Relaxed surfaces of Sr6Y2Al4O15 (C2)

Miller indices refer to the conventional cell with roughly a = 17.8 Å, b = 5.8 Å, c = 7.8 Å, beta = 90.6°. A slab's termination, or an adsorbate's site, needn't be the most stable one. Unless it was free, the lattice is the bulk crystal's, which may come from another functional.

A (20-1) slab (16 Al, 60 O, 24 Sr and 8 Y atoms), relaxed in r2SCAN with the first 42 atoms held:
108
Lattice="11.4648 0 0 2.8662 11.6079 0 0 0 27.0564" pbc="T T F"
Sr 5.953 1.763 11.533
Sr 11.685 1.763 11.533
O 4.066 4.644 11.696
O 9.798 4.644 11.696
Al 5.697 5.268 11.783
Al 11.429 5.268 11.783
O 3.058 1.784 11.89
O 8.79 1.784 11.89
O 4.715 10.871 12.082
O 10.447 10.871 12.082
O 7.528 11.174 12.287
O 13.26 11.174 12.287
O 3.015 8.123 12.514
O 8.747 8.123 12.514
Sr 6.063 8.508 12.66
Sr 11.796 8.508 12.66
Al 3.127 0.268 12.798
Al 8.859 0.268 12.798
O 6.346 5.959 13.233
O 12.079 5.959 13.233
Sr 2.457 4.065 13.528
Sr 8.19 4.065 13.528
O 0.614 2.171 13.823
O 6.346 2.171 13.823
Al 3.127 7.862 14.258
Al 8.859 7.862 14.258
Sr 3.197 11.23 14.396
Sr 8.93 11.23 14.396
O 3.015 0.007 14.542
O 8.747 0.007 14.542
O 4.661 8.564 14.77
O 10.394 8.564 14.77
O 7.581 8.867 14.975
O 13.313 8.867 14.975
O 3.058 6.346 15.167
O 8.79 6.346 15.167
Al 5.697 2.862 15.273
Al 11.429 2.862 15.273
O 4.066 3.486 15.36
O 9.798 3.486 15.36
Sr 5.953 6.366 15.523
Sr 11.685 6.366 15.523
Sr 8.886 7.158 7.6
O 11.332 7.063 7.86
O 6.501 7.262 8.018
Sr 12.015 4.906 8.561
Sr 5.884 4.971 8.597
Al 6.067 1.354 8.728
Al 11.778 1.414 8.717
O 2.981 4.978 8.838
O 8.505 5.096 8.771
O 1.969 1.697 8.859
O 7.714 1.712 8.851
O 10.707 2.708 8.927
O 4.992 2.61 9.06
Al 11.371 7.854 9.411
Al 5.816 7.975 9.433
O 8.489 11.464 9.388
O 14.152 11.591 9.485
O 9.709 8.407 9.602
O 4.305 8.821 9.587
Sr 5.926 11.218 9.795
Sr 11.731 11.35 9.818
Y 8.806 3.36 10.022
Y 3.075 3.288 10.126
O 12.504 9.039 10.106
O 6.901 9.016 10.326
Sr 2.957 6.627 10.531
O 11.624 6.54 10.568
O 5.664 6.58 10.568
Sr 8.418 6.493 10.82
Y 3.011 9.842 10.97
Y 8.787 9.833 10.992
O 1.117 4.046 11.117
O 6.887 4.134 11.089
O 6.846 4.084 15.929
O 1.151 4.002 15.973
Y 5.912 9.892 16.068
Y 11.619 9.908 16.082
Sr 2.707 1.636 16.239
Sr 8.689 1.493 16.547
O 5.873 1.582 16.484
O 11.406 1.561 16.496
O 4.032 10.726 16.727
Y 8.796 4.813 16.938
O 9.645 10.696 16.95
Y 3.083 4.8 17.015
Sr 8.901 8.375 17.248
Sr 3.036 8.529 17.258
O 12.9 10.945 17.464
O 6.848 11.304 17.464
Al 0.09 0.165 17.624
Al 5.64 0.266 17.646
O 11.355 8.188 17.581
O 5.537 8.238 17.659
O 10.71 5.497 18.037
O 4.976 5.454 18.088
O 8.644 3.146 18.221
O 1.999 6.417 18.216
O 7.673 6.439 18.169
O 2.804 3.042 18.282
Al 11.814 6.739 18.33
Al 6.022 6.76 18.334
Sr 6.23 3.23 18.488
Sr 11.692 3.167 18.455
O 0.786 0.872 19.037
O 5.599 1.058 19.195
Sr 3.166 0.962 19.46

A (51-1) slab (16 Al, 60 O, 24 Sr and 8 Y atoms), relaxed in r2SCAN with the first 47 atoms held:
108
Lattice="9.5977 0 0 0.9462 14.4147 0 0 0 28.0848" pbc="T T F"
Al 7.375 13.284 11.847
O 4.881 2.424 11.919
O 2.575 5.693 11.911
O 7.36 8.486 11.975
O 3.529 12.061 11.986
O 8.762 14.373 11.985
Al 8.13 4.317 12.098
Sr 3.366 0.302 12.249
O 8.047 11.668 12.155
Sr 4.951 5.044 12.368
O 9.515 5.295 12.561
O 0.815 7.903 12.61
Y 9.17 9.812 12.555
Y 9.61 1.042 12.771
Al 1.326 6.246 13.003
Sr 5.652 10.727 13.211
O 1.876 2.311 13.306
O 1.369 10.894 13.339
O 6.402 13.698 13.258
Al 2.673 12.07 13.544
O 7.248 4.143 13.633
O 1.814 13.607 13.634
Sr 6.293 1.769 13.691
O 3.8 8.965 13.818
Sr 7.817 7.102 13.951
O 5.406 6.44 14.399
Sr 9.032 12.764 14.464
Al 3.005 2.514 14.65
O 1.457 6.068 14.722
O 8.749 9.338 14.714
O 8.756 1.291 14.79
O 4.392 3.602 14.788
O 3.936 12.131 14.778
Al 4.706 7.961 14.902
O 3.677 0.897 14.958
Sr 9.54 3.946 15.052
Sr 1.527 8.688 15.171
O 6.091 8.939 15.364
O 6.989 11.548 15.413
Y 5.746 13.456 15.358
Y 6.186 4.687 15.574
Al 7.5 9.89 15.807
Sr 2.229 14.371 16.014
O 6.597 0.123 16.142
O 2.032 2.928 16.061
O 8.05 5.955 16.11
Al 7.901 1.3 16.348
O 9.751 10.003 7.793
Sr 4.815 0.256 8.512
O 0.66 1.743 8.648
O 3.659 13.655 8.848
Sr 6.245 5.61 8.996
Al 1.247 9.62 9.045
Sr 7.868 10.277 9.002
O 5.984 2.249 9.098
O 7.108 7.935 9.257
Al 1.828 0.707 9.365
O 1.748 7.894 9.409
O 2.543 10.702 9.588
Sr 8.215 1.509 9.747
O 3.285 1.682 9.848
O 4.187 4.428 9.824
Y 3.093 6.345 9.957
Y 4.306 11.839 9.996
Al 4.697 2.724 10.191
O 6.382 13.219 10.323
Sr 9.075 7.222 10.548
O 9.76 9.854 10.479
O 5.444 10.031 10.567
O 4.83 7.217 10.656
Al 6.142 8.414 10.674
O 1.066 0.294 10.918
O 7.3 5.245 10.897
Sr 1.053 12.424 11.073
Sr 1.697 3.351 11.174
O 8.889 2.832 11.56
Sr 2.811 9.224 11.715
O 7.227 2.938 16.335
O 0.907 12.35 16.331
O 3.771 7.873 16.427
Sr 2.931 5.164 16.469
Sr 4.214 10.859 16.826
O 5.286 12.842 17.348
O 0.942 7.333 17.406
O 5.346 5.121 17.51
Al 9.226 6.151 17.474
O 7.451 9.626 17.533
O 9.173 1.33 17.561
O 9.858 4.513 17.591
Sr 6.24 7.433 17.801
O 2.02 9.985 17.827
Al 1.366 11.744 17.942
Y 1.392 2.614 18.061
O 2.635 0.835 18.338
Y 2.728 7.976 18.292
Sr 7.567 12.89 18.294
O 2.905 12.525 18.366
Sr 7.499 4.023 18.605
Al 4.291 13.628 18.603
O 3.051 3.91 18.809
O 8.195 6.613 18.803
Sr 9.229 9.256 18.869
O 9.543 11.587 18.945
Al 4.487 4.919 19.105
O 4.092 6.664 19.271
O 5.629 13.944 19.714
Sr 4.316 1.863 19.843
O 5.593 3.894 19.985
